Relaxed structures from a DFT study of a vacancy on an inner site of N in free-standing monolayer WSi2N4

They can include metastable forms and reference structures, such as a clean host or a free molecule. Learned potentials proposed many of the starting structures, and made any amorphous part.

A slab (N143Si72W36, charge +1), relaxed in HSE06:
251
Lattice="17.3367 0 0 -8.6683 15.014 0 0 0 23" pbc="T T F"
N 1.443 0.835 8.031
N 4.332 0.835 8.039
N 7.223 0.835 8.038
N 10.114 0.835 8.038
N 13.004 0.835 8.039
N 15.893 0.835 8.031
N 0 3.335 8.031
N 2.89 3.337 8.032
N 5.779 3.337 8.037
N 8.668 3.337 8.037
N 11.558 3.337 8.037
N 14.446 3.337 8.032
N -1.445 5.837 8.039
N 1.445 5.837 8.039
N 4.334 5.839 8.037
N 7.224 5.839 8.037
N 10.113 5.839 8.037
N 13.002 5.839 8.037
N -2.89 8.34 8.038
N 0 8.339 8.04
N 2.89 8.34 8.038
N 5.779 8.341 8.037
N 8.668 8.341 8.037
N 11.558 8.341 8.037
N -4.335 10.844 8.038
N -1.445 10.843 8.039
N 1.445 10.843 8.039
N 4.335 10.844 8.038
N 7.224 10.843 8.037
N 10.113 10.843 8.037
N -5.781 13.347 8.039
N -2.892 13.347 8.04
N 0 13.346 8.039
N 2.891 13.347 8.04
N 5.781 13.347 8.039
N 8.668 13.345 8.032
Si 0 1.668 8.521
Si 2.888 1.669 8.512
Si 5.78 1.669 8.524
Si 8.668 1.669 8.524
Si 11.557 1.669 8.524
Si 14.448 1.669 8.512
Si -1.445 4.169 8.512
Si 1.445 4.169 8.512
Si 4.336 4.172 8.522
Si 7.224 4.171 8.524
Si 10.112 4.171 8.524
Si 13 4.172 8.522
Si -2.891 6.673 8.524
Si 0 6.672 8.526
Si 2.891 6.673 8.524
Si 5.78 6.673 8.524
Si 8.668 6.673 8.524
Si 11.557 6.673 8.524
Si -4.335 9.175 8.524
Si -1.445 9.175 8.525
Si 1.445 9.175 8.525
Si 4.335 9.175 8.524
Si 7.224 9.174 8.524
Si 10.113 9.174 8.524
Si -5.779 11.676 8.524
Si -2.89 11.677 8.525
Si 0 11.678 8.525
Si 2.89 11.677 8.525
Si 5.779 11.676 8.524
Si 8.668 11.675 8.522
Si -7.225 14.18 8.512
Si -4.335 14.18 8.526
Si -1.445 14.18 8.525
Si 1.445 14.18 8.525
Si 4.335 14.18 8.526
Si 7.225 14.18 8.512
N 0 1.668 10.262
N 2.875 1.681 10.255
N 5.776 1.668 10.261
N 8.668 1.669 10.261
N 11.56 1.669 10.261
N 14.462 1.681 10.255
N -1.448 4.152 10.255
N 1.448 4.152 10.255
N 4.332 4.169 10.26
N 7.223 4.17 10.261
N 10.114 4.17 10.261
N 13.005 4.169 10.26
N -2.888 6.671 10.261
N 0 6.662 10.264
N 2.888 6.671 10.261
N 5.778 6.672 10.261
N 8.668 6.673 10.261
N 11.558 6.672 10.261
N -4.335 9.175 10.261
N -1.445 9.173 10.261
N 1.445 9.173 10.261
N 4.335 9.175 10.261
N 7.224 9.176 10.261
N 10.113 9.176 10.261
N -5.78 11.68 10.261
N -2.892 11.679 10.261
N 0 11.678 10.262
N 2.892 11.679 10.261
N 5.78 11.68 10.261
N 8.668 11.68 10.26
N -7.242 14.186 10.255
N -4.343 14.185 10.264
N -1.447 14.181 10.261
N 1.447 14.181 10.261
N 4.343 14.185 10.264
N 7.242 14.186 10.255
W 0 0.005 11.498
W 2.875 0.008 11.503
W 5.776 0.002 11.502
W 8.668 0 11.502
W 11.561 0.002 11.502
W 14.462 0.008 11.503
W -1.441 2.5 11.498
W 1.441 2.5 11.498
W 4.333 2.504 11.502
W 7.223 2.503 11.502
W 10.113 2.503 11.502
W 13.004 2.504 11.502
W 0 4.988 11.503
W 2.89 5.003 11.502
W 5.779 5.005 11.502
W 8.668 5.005 11.503
W 11.558 5.005 11.502
W 14.447 5.003 11.502
W -4.334 7.507 11.502
W -1.445 7.504 11.502
W 1.444 7.504 11.502
W 4.334 7.507 11.502
W 7.224 7.507 11.503
W 10.113 7.507 11.503
W -5.779 10.01 11.502
W -2.89 10.009 11.502
W 0 10.008 11.502
W 2.89 10.009 11.502
W 5.779 10.01 11.502
W 8.668 10.009 11.502
W -4.337 12.514 11.502
W -1.446 12.512 11.502
W 1.446 12.512 11.502
W 4.337 12.514 11.502
W 7.226 12.512 11.502
W 10.111 12.512 11.502
N 2.877 1.676 12.738
N 5.776 1.668 12.743
N 8.668 1.668 12.744
N 11.56 1.668 12.743
N 14.46 1.677 12.738
N -1.445 4.155 12.738
N 1.445 4.155 12.738
N 4.333 4.17 12.745
N 7.223 4.17 12.745
N 10.114 4.17 12.745
N 13.003 4.17 12.745
N -2.888 6.671 12.743
N 0 6.662 12.741
N 2.888 6.671 12.743
N 5.778 6.672 12.745
N 8.668 6.673 12.745
N 11.558 6.672 12.745
N -4.334 9.175 12.744
N -1.444 9.173 12.743
N 1.444 9.173 12.743
N 4.334 9.175 12.744
N 7.224 9.176 12.745
N 10.113 9.176 12.745
N -5.78 11.68 12.743
N -2.892 11.679 12.743
N 0 11.678 12.743
N 2.891 11.679 12.743
N 5.78 11.68 12.743
N 8.668 11.679 12.745
N -7.237 14.187 12.738
N -4.344 14.186 12.741
N -1.447 14.181 12.743
N 1.447 14.181 12.743
N 4.344 14.186 12.741
N 7.237 14.187 12.738
Si 0 1.668 14.421
Si 2.895 1.675 14.473
Si 5.78 1.67 14.48
Si 8.668 1.669 14.48
Si 11.557 1.67 14.48
Si 14.442 1.675 14.473
Si -1.453 4.172 14.473
Si 1.453 4.172 14.473
Si 4.339 4.174 14.481
Si 7.225 4.171 14.481
Si 10.112 4.171 14.481
Si 12.997 4.174 14.481
Si -2.891 6.673 14.48
Si 0 6.672 14.476
Si 2.891 6.673 14.48
Si 5.78 6.674 14.481
Si 8.668 6.673 14.481
Si 11.556 6.674 14.481
Si -4.335 9.175 14.48
Si -1.445 9.175 14.479
Si 1.445 9.175 14.479
Si 4.335 9.175 14.48
Si 7.224 9.174 14.481
Si 10.113 9.174 14.481
Si -5.78 11.676 14.48
Si -2.89 11.678 14.479
Si 0 11.678 14.479
Si 2.89 11.678 14.479
Si 5.78 11.676 14.48
Si 8.668 11.672 14.481
Si -7.226 14.172 14.473
Si -4.335 14.181 14.476
Si -1.445 14.18 14.479
Si 1.445 14.18 14.479
Si 4.335 14.181 14.476
Si 7.226 14.172 14.473
N 1.429 0.843 14.925
N 15.907 0.843 14.925
N 0 3.319 14.925
N 4.328 0.836 14.964
N 7.222 0.835 14.967
N 10.115 0.835 14.967
N 13.009 0.836 14.964
N 2.89 3.337 14.966
N 5.779 3.336 14.969
N 8.668 3.336 14.969
N 11.558 3.336 14.969
N 14.447 3.337 14.966
N -1.443 5.832 14.964
N 1.444 5.833 14.964
N 4.334 5.839 14.969
N 7.224 5.839 14.969
N 10.113 5.839 14.969
N 13.002 5.839 14.969
N -2.889 8.34 14.967
N 0 8.337 14.965
N 2.889 8.34 14.967
N 5.779 8.341 14.969
N 8.668 8.341 14.969
N 11.558 8.341 14.969
N -4.335 10.845 14.967
N -1.445 10.843 14.966
N 1.445 10.843 14.966
N 4.335 10.845 14.967
N 7.224 10.843 14.969
N 10.113 10.843 14.969
N -2.893 13.348 14.965
N 0 13.346 14.966
N 2.893 13.348 14.965
N 8.668 13.345 14.966
N -5.784 13.35 14.964
N 5.784 13.35 14.964

A slab (N143Si72W36, net moment 1 μB), relaxed in HSE06:
251
Lattice="17.3367 0 0 -8.6683 15.014 0 0 0 23" pbc="T T F"
N 1.438 0.838 8.044
N 4.328 0.837 8.041
N 7.218 0.835 8.032
N 10.107 0.833 8.026
N 12.996 0.834 8.02
N 15.892 0.838 8.037
N -0.004 3.335 8.037
N 2.886 3.337 8.036
N 5.775 3.336 8.033
N 8.664 3.336 8.029
N 11.553 3.337 8.023
N 14.442 3.339 8.022
N -1.447 5.844 8.02
N 1.443 5.836 8.036
N 4.332 5.838 8.033
N 7.221 5.839 8.031
N 10.11 5.84 8.028
N 12.999 5.843 8.023
N -2.892 8.347 8.026
N -0.001 8.342 8.032
N 2.889 8.34 8.032
N 5.778 8.342 8.032
N 8.667 8.343 8.031
N 11.556 8.345 8.029
N -4.337 10.848 8.032
N -1.447 10.846 8.031
N 1.444 10.844 8.032
N 4.334 10.845 8.032
N 7.223 10.846 8.033
N 10.111 10.847 8.033
N -2.895 13.349 8.035
N -0.003 13.346 8.031
N 2.888 13.346 8.032
N 5.78 13.349 8.036
N 8.666 13.349 8.036
N -5.784 13.35 8.041
Si 2.883 1.671 8.528
Si 5.775 1.669 8.528
Si 8.664 1.668 8.522
Si 11.553 1.668 8.516
Si 14.441 1.67 8.515
Si -1.449 4.175 8.515
Si 1.439 4.168 8.532
Si 4.331 4.17 8.527
Si 7.221 4.171 8.524
Si 10.109 4.171 8.52
Si 12.998 4.173 8.515
Si -2.892 6.677 8.516
Si -0.003 6.673 8.524
Si 2.887 6.672 8.526
Si 5.777 6.673 8.525
Si 8.666 6.674 8.523
Si 11.555 6.676 8.52
Si -4.336 9.179 8.523
Si -1.446 9.177 8.523
Si 1.444 9.175 8.525
Si 4.333 9.176 8.525
Si 7.222 9.177 8.525
Si 10.111 9.178 8.524
Si -5.782 11.68 8.528
Si -2.892 11.68 8.526
Si -0.001 11.678 8.525
Si 2.889 11.678 8.525
Si 5.779 11.68 8.526
Si 8.667 11.681 8.527
Si -7.229 14.185 8.529
Si -4.338 14.182 8.532
Si -1.448 14.181 8.526
Si 1.442 14.18 8.523
Si 4.333 14.183 8.524
Si 7.223 14.186 8.532
Si -0.006 1.672 8.55
N 11.549 1.666 10.25
N 14.429 1.658 10.243
N -1.445 4.191 10.244
N 12.994 4.175 10.247
N -2.892 6.682 10.25
N -0.007 1.673 10.286
N 2.877 1.677 10.267
N 5.777 1.667 10.262
N 8.664 1.667 10.256
N 1.44 4.154 10.265
N 4.331 4.168 10.261
N 7.221 4.17 10.258
N 10.108 4.172 10.254
N 0 6.668 10.258
N 2.888 6.67 10.259
N 5.777 6.673 10.258
N 8.666 6.674 10.257
N 11.554 6.677 10.254
N -4.335 9.179 10.256
N -1.445 9.177 10.257
N 1.445 9.174 10.259
N 4.334 9.175 10.259
N 7.223 9.177 10.258
N 10.112 9.178 10.258
N -5.779 11.68 10.262
N -2.89 11.679 10.259
N 0 11.678 10.258
N 2.891 11.678 10.259
N 5.781 11.68 10.259
N 8.669 11.682 10.261
N -7.239 14.187 10.267
N -4.338 14.182 10.265
N -1.447 14.18 10.259
N 1.444 14.179 10.257
N 4.338 14.182 10.258
N 7.236 14.192 10.265
W 0.025 0.014 11.531
W 2.885 0.003 11.512
W 5.779 -0.001 11.504
W 8.668 -0.001 11.5
W 11.557 0 11.497
W 14.455 0.008 11.498
W 1.446 2.473 11.531
W 4.335 2.501 11.506
W 7.223 2.502 11.501
W 10.109 2.502 11.496
W 12.99 2.504 11.487
W 15.857 2.522 11.481
W -0.003 4.994 11.498
W 2.888 5 11.5
W 5.778 5.004 11.501
W 8.666 5.005 11.498
W 11.553 5.007 11.493
W 14.439 5.014 11.487
W -4.336 7.51 11.496
W -1.445 7.507 11.497
W 1.444 7.504 11.499
W 4.333 7.506 11.501
W 7.222 7.508 11.5
W 10.111 7.509 11.498
W -5.779 10.01 11.501
W -2.889 10.01 11.5
W 0 10.009 11.5
W 2.89 10.009 11.5
W 5.779 10.011 11.501
W 8.668 10.011 11.501
W -7.222 12.512 11.506
W -4.334 12.512 11.504
W -1.444 12.511 11.501
W 1.446 12.512 11.5
W 4.336 12.514 11.5
W 7.227 12.516 11.5
N 5.781 1.667 12.746
N 8.668 1.668 12.741
N 11.555 1.669 12.737
N 14.427 1.681 12.722
N -1.466 4.181 12.722
N 1.454 4.164 12.735
N 4.335 4.171 12.744
N 7.223 4.171 12.742
N 10.111 4.171 12.738
N 12.997 4.174 12.731
N -2.891 6.675 12.737
N -0.001 6.666 12.739
N 2.888 6.67 12.742
N 5.778 6.673 12.742
N 8.667 6.673 12.741
N 11.556 6.674 12.738
N -4.334 9.175 12.741
N -1.444 9.174 12.741
N 1.445 9.173 12.741
N 4.334 9.175 12.743
N 7.223 9.176 12.742
N 10.113 9.176 12.742
N -5.776 11.676 12.746
N -2.888 11.677 12.744
N 0.001 11.677 12.742
N 2.891 11.678 12.741
N 5.781 11.68 12.742
N 8.668 11.677 12.745
N -4.334 14.18 12.749
N -1.443 14.179 12.744
N 1.446 14.18 12.741
N 4.339 14.184 12.739
N 7.234 14.176 12.735
N 2.905 1.666 12.753
N -7.215 14.168 12.753
Si 0.025 1.654 14.208
Si 14.46 1.673 14.449
Si -1.443 4.157 14.449
Si 2.892 1.663 14.488
Si 5.782 1.666 14.481
Si 8.673 1.667 14.475
Si 11.566 1.668 14.472
Si 1.45 4.16 14.465
Si 4.337 4.169 14.479
Si 7.226 4.169 14.476
Si 10.116 4.169 14.472
Si 13.005 4.169 14.465
Si -2.885 6.666 14.471
Si 0.001 6.664 14.471
Si 2.889 6.668 14.476
Si 5.78 6.672 14.476
Si 8.67 6.672 14.474
Si 11.56 6.671 14.472
Si -4.331 9.171 14.475
Si -1.442 9.17 14.474
Si 1.446 9.172 14.475
Si 4.336 9.174 14.476
Si 7.225 9.174 14.476
Si 10.115 9.173 14.476
Si -5.776 11.676 14.481
Si -2.885 11.675 14.478
Si 0.004 11.675 14.476
Si 2.893 11.678 14.475
Si 5.784 11.68 14.476
Si 8.672 11.676 14.479
Si -7.218 14.181 14.488
Si -4.33 14.178 14.483
Si -1.44 14.178 14.478
Si 1.45 14.179 14.474
Si 4.342 14.184 14.472
Si 7.235 14.181 14.465
N 1.43 0.842 14.924
N 15.933 0.851 14.864
N 0.005 3.293 14.864
N 4.339 0.831 14.98
N 7.228 0.832 14.97
N 10.12 0.834 14.967
N 13.017 0.837 14.963
N 2.894 3.333 14.97
N 5.782 3.335 14.971
N 8.672 3.335 14.967
N 11.561 3.336 14.963
N 14.45 3.335 14.954
N -1.44 5.825 14.963
N 1.445 5.827 14.966
N 4.336 5.837 14.97
N 7.225 5.838 14.968
N 10.115 5.838 14.966
N 13.005 5.836 14.963
N -2.886 8.335 14.967
N 0.003 8.334 14.966
N 2.891 8.337 14.968
N 5.78 8.34 14.969
N 8.67 8.34 14.968
N 11.56 8.339 14.967
N -4.33 10.84 14.97
N -1.441 10.839 14.969
N 1.449 10.841 14.968
N 4.338 10.844 14.968
N 7.226 10.843 14.97
N 10.116 10.841 14.971
N -5.774 13.344 14.98
N -2.884 13.343 14.972
N 0.005 13.344 14.969
N 2.897 13.347 14.966
N 8.673 13.343 14.971
N 5.789 13.352 14.966

A slab (N143Si72W36, charge -1, net moment 2 μB), relaxed in HSE06:
251
Lattice="17.3367 0 0 -8.6683 15.014 0 0 0 23" pbc="T T F"
N 4.333 0.834 8.026
N 7.224 0.833 8.022
N 10.113 0.833 8.022
N 13.004 0.834 8.027
N 2.888 3.336 8.032
N 5.779 3.336 8.022
N 8.668 3.336 8.022
N 11.558 3.336 8.022
N 14.448 3.336 8.032
N -1.444 5.837 8.027
N 1.444 5.837 8.026
N 4.334 5.839 8.022
N 7.223 5.839 8.022
N 10.113 5.839 8.022
N 13.003 5.839 8.022
N -2.889 8.342 8.022
N 0 8.34 8.026
N 2.889 8.342 8.022
N 5.778 8.342 8.022
N 8.668 8.341 8.022
N 11.558 8.342 8.022
N -4.333 10.844 8.022
N -1.444 10.844 8.024
N 1.444 10.844 8.024
N 4.333 10.844 8.022
N 7.223 10.844 8.022
N 10.114 10.844 8.022
N -5.78 13.347 8.027
N -2.89 13.346 8.026
N 0 13.345 8.024
N 2.89 13.346 8.026
N 5.78 13.347 8.026
N 8.668 13.347 8.032
N 1.439 0.837 8.052
N 15.898 0.837 8.052
N 0 3.33 8.052
Si 2.887 1.668 8.541
Si 5.778 1.667 8.523
Si 8.668 1.667 8.522
Si 11.559 1.667 8.523
Si 14.45 1.668 8.541
Si -1.443 4.168 8.541
Si 1.443 4.168 8.541
Si 4.333 4.17 8.524
Si 7.223 4.17 8.522
Si 10.114 4.169 8.522
Si 13.004 4.17 8.524
Si -2.888 6.672 8.523
Si 0 6.67 8.529
Si 2.888 6.672 8.523
Si 5.778 6.673 8.522
Si 8.668 6.673 8.522
Si 11.559 6.673 8.522
Si -4.333 9.176 8.522
Si -1.444 9.175 8.525
Si 1.444 9.175 8.524
Si 4.333 9.176 8.522
Si 7.223 9.176 8.522
Si 10.114 9.176 8.522
Si -5.779 11.679 8.523
Si -2.89 11.678 8.524
Si 0 11.678 8.524
Si 2.89 11.678 8.524
Si 5.779 11.679 8.523
Si 8.668 11.679 8.524
Si -7.225 14.182 8.541
Si -4.336 14.181 8.529
Si -1.445 14.18 8.524
Si 1.445 14.18 8.524
Si 4.337 14.181 8.529
Si 7.225 14.183 8.541
Si 0 1.668 8.589
N 0 1.668 10.321
N 2.896 1.66 10.265
N 5.785 1.665 10.253
N 8.668 1.666 10.254
N 11.552 1.665 10.253
N 14.442 1.66 10.265
N -1.44 4.179 10.266
N 1.44 4.18 10.265
N 4.338 4.173 10.253
N 7.225 4.17 10.253
N 10.111 4.17 10.253
N 12.999 4.173 10.253
N -2.89 6.679 10.254
N 0 6.673 10.26
N 2.89 6.679 10.253
N 5.78 6.675 10.253
N 8.668 6.673 10.253
N 11.557 6.675 10.253
N -4.333 9.176 10.254
N -1.444 9.177 10.256
N 1.444 9.177 10.256
N 4.333 9.176 10.254
N 7.222 9.174 10.253
N 10.114 9.174 10.253
N -5.774 11.674 10.253
N -2.888 11.677 10.256
N 0 11.678 10.256
N 2.888 11.677 10.255
N 5.774 11.674 10.253
N 8.668 11.673 10.253
N -7.214 14.179 10.265
N -4.334 14.18 10.26
N -1.444 14.179 10.256
N 1.444 14.179 10.255
N 4.334 14.18 10.26
N 7.214 14.179 10.265
W 2.889 0.001 11.507
W 5.781 -0.001 11.5
W 8.668 -0.001 11.498
W 11.556 -0.001 11.499
W 14.448 0.001 11.507
W 1.461 2.512 11.538
W 4.343 2.503 11.495
W 7.226 2.502 11.497
W 10.111 2.502 11.497
W 12.994 2.503 11.495
W 15.877 2.511 11.541
W -2.894 5.012 11.495
W 0 5.004 11.507
W 2.894 5.012 11.495
W 5.781 5.006 11.495
W 8.668 5.005 11.495
W 11.555 5.006 11.495
W -4.335 7.509 11.497
W -1.444 7.509 11.5
W 1.444 7.509 11.5
W 4.335 7.509 11.497
W 7.224 7.507 11.495
W 10.113 7.507 11.495
W -5.777 10.008 11.497
W -2.889 10.01 11.499
W 0 10.01 11.499
W 2.889 10.01 11.498
W 5.777 10.008 11.497
W 8.668 10.007 11.495
W -7.22 12.504 11.495
W -4.332 12.511 11.5
W -1.444 12.511 11.499
W 1.444 12.511 11.499
W 4.332 12.511 11.499
W 7.22 12.504 11.495
W 8.669 14.996 11.54
N 2.928 1.676 12.737
N 5.784 1.668 12.741
N 8.668 1.668 12.741
N 11.552 1.668 12.741
N 14.408 1.675 12.737
N -1.47 4.201 12.738
N 1.47 4.2 12.737
N 4.341 4.175 12.737
N 7.225 4.171 12.738
N 10.111 4.171 12.738
N 12.996 4.175 12.737
N -2.892 6.678 12.741
N 0 6.676 12.745
N 2.892 6.678 12.741
N 5.78 6.674 12.738
N 8.668 6.673 12.738
N 11.556 6.674 12.738
N -4.334 9.176 12.741
N -1.444 9.177 12.742
N 1.444 9.177 12.742
N 4.334 9.176 12.741
N 7.223 9.173 12.738
N 10.113 9.173 12.738
N -5.776 11.673 12.741
N -2.888 11.677 12.742
N 0 11.678 12.742
N 2.888 11.677 12.742
N 5.776 11.673 12.741
N 8.668 11.67 12.737
N -7.21 14.143 12.737
N 7.21 14.143 12.737
N -4.331 14.178 12.745
N -1.443 14.179 12.742
N 1.443 14.179 12.742
N 4.331 14.178 12.745
Si -0.002 1.667 13.988
Si 2.87 1.668 14.465
Si 5.771 1.667 14.475
Si 8.668 1.667 14.473
Si 11.566 1.667 14.475
Si 14.466 1.668 14.465
Si -1.434 4.154 14.465
Si 1.434 4.154 14.465
Si 4.329 4.168 14.47
Si 7.222 4.169 14.47
Si 10.115 4.169 14.47
Si 13.007 4.168 14.47
Si -2.884 6.667 14.475
Si 0 6.664 14.478
Si 2.884 6.667 14.475
Si 5.777 6.672 14.47
Si 8.668 6.673 14.469
Si 11.56 6.672 14.47
Si -4.333 9.176 14.473
Si -1.444 9.173 14.475
Si 1.444 9.173 14.475
Si 4.333 9.176 14.473
Si 7.223 9.177 14.47
Si 10.113 9.177 14.47
Si -5.782 11.685 14.475
Si -2.891 11.679 14.474
Si 0 11.678 14.474
Si 2.891 11.679 14.474
Si 5.782 11.685 14.474
Si 8.668 11.683 14.47
Si -7.233 14.197 14.464
Si -4.342 14.184 14.478
Si -1.447 14.18 14.474
Si 1.447 14.18 14.474
Si 4.341 14.184 14.478
Si 7.233 14.197 14.464
N 1.401 0.859 14.848
N 15.933 0.858 14.849
N 0 3.287 14.848
N 4.327 0.836 14.978
N 7.222 0.835 14.972
N 10.114 0.835 14.971
N 13.009 0.836 14.977
N 2.891 3.338 14.967
N 5.779 3.337 14.969
N 8.668 3.337 14.969
N 11.558 3.337 14.969
N 14.445 3.337 14.967
N -1.443 5.832 14.978
N 1.443 5.832 14.978
N 4.335 5.839 14.969
N 7.224 5.839 14.968
N 10.113 5.839 14.968
N 13.002 5.839 14.969
N -2.889 8.34 14.972
N 0 8.34 14.974
N 2.889 8.34 14.972
N 5.779 8.341 14.969
N 8.668 8.341 14.968
N 11.558 8.341 14.969
N -4.335 10.845 14.972
N -1.445 10.843 14.973
N 1.445 10.843 14.973
N 4.335 10.845 14.971
N 7.224 10.843 14.969
N 10.113 10.843 14.969
N -2.891 13.347 14.973
N 0 13.346 14.973
N 2.891 13.347 14.973
N 8.668 13.344 14.967
N -5.784 13.351 14.978
N 5.783 13.35 14.977

A slab (N143Si72W36, charge -2, net moment 1 μB), relaxed in HSE06:
251
Lattice="17.3367 0 0 -8.6683 15.014 0 0 0 23" pbc="T T F"
N 4.33 0.835 8.023
N 7.222 0.832 8.015
N 10.11 0.832 8.013
N 13.003 0.835 8.019
N 2.886 3.335 8.031
N 5.777 3.335 8.017
N 8.666 3.335 8.014
N 11.555 3.336 8.012
N 14.447 3.337 8.03
N -1.445 5.838 8.019
N 1.443 5.835 8.022
N 4.333 5.838 8.016
N 7.222 5.839 8.015
N 10.112 5.839 8.014
N 13.002 5.841 8.012
N -2.889 8.344 8.013
N 0 8.34 8.02
N 2.888 8.341 8.016
N 5.778 8.342 8.016
N 8.668 8.342 8.015
N 11.558 8.344 8.014
N -4.334 10.846 8.016
N -1.444 10.844 8.017
N 1.445 10.844 8.018
N 4.334 10.844 8.016
N 7.223 10.845 8.017
N 10.113 10.846 8.017
N -5.782 13.349 8.024
N -2.891 13.347 8.019
N -0.001 13.345 8.017
N 2.89 13.346 8.02
N 5.781 13.349 8.022
N 8.667 13.35 8.032
N 1.434 0.84 8.061
N 15.898 0.841 8.058
N -0.003 3.328 8.058
Si 5.775 1.666 8.525
Si 8.667 1.666 8.521
Si 11.559 1.666 8.521
Si 4.329 4.168 8.527
Si 7.221 4.169 8.522
Si 10.113 4.169 8.52
Si 13.004 4.17 8.523
Si -2.888 6.673 8.521
Si -0.001 6.668 8.53
Si 2.885 6.67 8.525
Si 5.776 6.672 8.522
Si 8.667 6.673 8.521
Si 11.559 6.674 8.52
Si -4.333 9.178 8.521
Si -1.444 9.175 8.524
Si 1.444 9.174 8.525
Si 4.333 9.176 8.523
Si 7.223 9.178 8.522
Si 10.113 9.179 8.522
Si -5.779 11.682 8.526
Si -2.89 11.679 8.525
Si 0 11.677 8.525
Si 2.89 11.679 8.525
Si 5.779 11.683 8.525
Si 8.668 11.684 8.527
Si -4.338 14.182 8.532
Si -1.446 14.179 8.525
Si 1.445 14.18 8.524
Si 4.338 14.183 8.53
Si -0.004 1.67 8.617
Si 2.883 1.669 8.551
Si 14.449 1.669 8.552
Si -1.444 4.169 8.552
Si 1.439 4.166 8.556
Si -7.227 14.185 8.552
Si 7.225 14.187 8.556
N 8.666 1.665 10.25
N 11.545 1.664 10.247
N 7.224 4.17 10.249
N 10.108 4.171 10.247
N 12.992 4.177 10.246
N -2.892 6.686 10.247
N 5.779 6.675 10.25
N 8.667 6.674 10.248
N 11.555 6.678 10.248
N -4.332 9.179 10.25
N 7.222 9.175 10.25
N 10.114 9.175 10.249
N -0.005 1.671 10.345
N 2.899 1.658 10.271
N 5.786 1.663 10.252
N 14.427 1.651 10.268
N -1.439 4.196 10.268
N 1.437 4.178 10.272
N 4.338 4.172 10.252
N 0 6.675 10.258
N 2.889 6.678 10.251
N -1.443 9.179 10.252
N 1.445 9.177 10.253
N 4.332 9.176 10.251
N -5.771 11.674 10.252
N -2.886 11.677 10.253
N 0.001 11.677 10.253
N 2.888 11.677 10.253
N 5.774 11.675 10.252
N 8.669 11.674 10.252
N -7.211 14.178 10.271
N -4.329 14.177 10.259
N -1.442 14.177 10.253
N 1.442 14.177 10.252
N 4.332 14.178 10.258
N 7.213 14.184 10.272
W 14.443 0.004 11.507
W 4.345 2.5 11.497
W 7.226 2.501 11.495
W 10.108 2.501 11.493
W 12.984 2.503 11.488
W -2.899 5.02 11.487
W -0.005 5.006 11.507
W 2.892 5.008 11.493
W 5.78 5.005 11.493
W 8.667 5.005 11.491
W 11.552 5.008 11.49
W -4.336 7.512 11.493
W -1.444 7.512 11.497
W 1.444 7.509 11.498
W 4.334 7.509 11.494
W 7.223 7.507 11.492
W 10.112 7.508 11.491
W -5.777 10.009 11.495
W -2.888 10.01 11.496
W 0.001 10.01 11.497
W 2.889 10.01 11.497
W 5.778 10.009 11.495
W 8.668 10.008 11.493
W -7.217 12.504 11.497
W -4.329 12.51 11.5
W -1.442 12.51 11.498
W 1.444 12.51 11.497
W 4.332 12.511 11.498
W 7.222 12.508 11.493
W -5.771 15.01 11.512
W -2.885 15.01 11.5
W 0 15.012 11.496
W 2.885 15.011 11.497
W 1.468 2.487 11.564
W 15.858 2.52 11.562
W -8.645 15.003 11.565
N 2.948 1.666 12.747
N 5.789 1.666 12.741
N 8.668 1.667 12.738
N 11.546 1.667 12.737
N 14.374 1.672 12.732
N -1.485 4.231 12.731
N 1.476 4.203 12.735
N 4.343 4.175 12.735
N 7.226 4.171 12.735
N 10.109 4.172 12.733
N 12.99 4.178 12.729
N -2.895 6.683 12.737
N 0 6.68 12.744
N 2.892 6.677 12.738
N 5.781 6.674 12.735
N 8.668 6.673 12.734
N 11.554 6.676 12.733
N -4.333 9.176 12.738
N -1.444 9.178 12.741
N 1.445 9.177 12.741
N 4.334 9.175 12.738
N 7.223 9.173 12.735
N 10.113 9.173 12.735
N -5.772 11.67 12.741
N -2.885 11.675 12.742
N 0.001 11.677 12.742
N 2.888 11.676 12.741
N 5.777 11.673 12.739
N 8.669 11.668 12.736
N -7.193 14.132 12.747
N 7.211 14.137 12.736
N -4.323 14.173 12.749
N -1.44 14.177 12.742
N 1.442 14.177 12.741
N 4.328 14.176 12.744
Si -0.037 1.691 13.792
Si 2.851 1.656 14.476
Si 5.768 1.663 14.474
Si 8.67 1.665 14.469
Si 11.572 1.664 14.47
Si 14.484 1.665 14.451
Si -1.424 4.14 14.45
Si 1.43 4.142 14.462
Si 4.325 4.162 14.467
Si 7.222 4.167 14.465
Si 10.117 4.167 14.464
Si 13.013 4.164 14.461
Si -2.879 6.662 14.47
Si 0 6.657 14.477
Si 2.883 6.663 14.471
Si 5.776 6.67 14.465
Si 8.669 6.672 14.464
Si 11.563 6.671 14.464
Si -4.331 9.175 14.469
Si -1.442 9.171 14.472
Si 1.445 9.171 14.472
Si 4.334 9.175 14.469
Si 7.224 9.179 14.466
Si 10.115 9.178 14.466
Si -5.78 11.69 14.474
Si -2.889 11.679 14.474
Si 0.002 11.676 14.473
Si 2.893 11.68 14.472
Si 5.784 11.689 14.471
Si 8.671 11.689 14.467
Si -7.232 14.219 14.477
Si -4.343 14.185 14.484
Si -1.446 14.179 14.474
Si 1.45 14.179 14.472
Si 4.347 14.187 14.477
Si 7.241 14.207 14.463
N 15.938 0.854 14.828
N 0.005 3.287 14.826
N 1.401 0.859 14.864
N 4.333 0.834 14.988
N 7.225 0.833 14.974
N 10.116 0.834 14.973
N 13.01 0.836 14.981
N 2.895 3.335 14.97
N 5.781 3.336 14.97
N 8.67 3.336 14.969
N 11.559 3.336 14.966
N 14.447 3.336 14.96
N -1.443 5.831 14.98
N 1.446 5.832 14.979
N 4.336 5.837 14.969
N 7.225 5.838 14.967
N 10.114 5.838 14.966
N 13.003 5.838 14.966
N -2.888 8.339 14.972
N 0.002 8.338 14.976
N 2.891 8.339 14.972
N 5.78 8.34 14.969
N 8.67 8.34 14.967
N 11.559 8.34 14.969
N -4.333 10.843 14.974
N -1.443 10.842 14.976
N 1.447 10.842 14.975
N 4.337 10.843 14.972
N 7.226 10.842 14.969
N 10.114 10.842 14.97
N -5.779 13.346 14.988
N -2.886 13.344 14.979
N 0.002 13.345 14.976
N 2.892 13.345 14.976
N 5.785 13.348 14.979
N 8.672 13.342 14.97
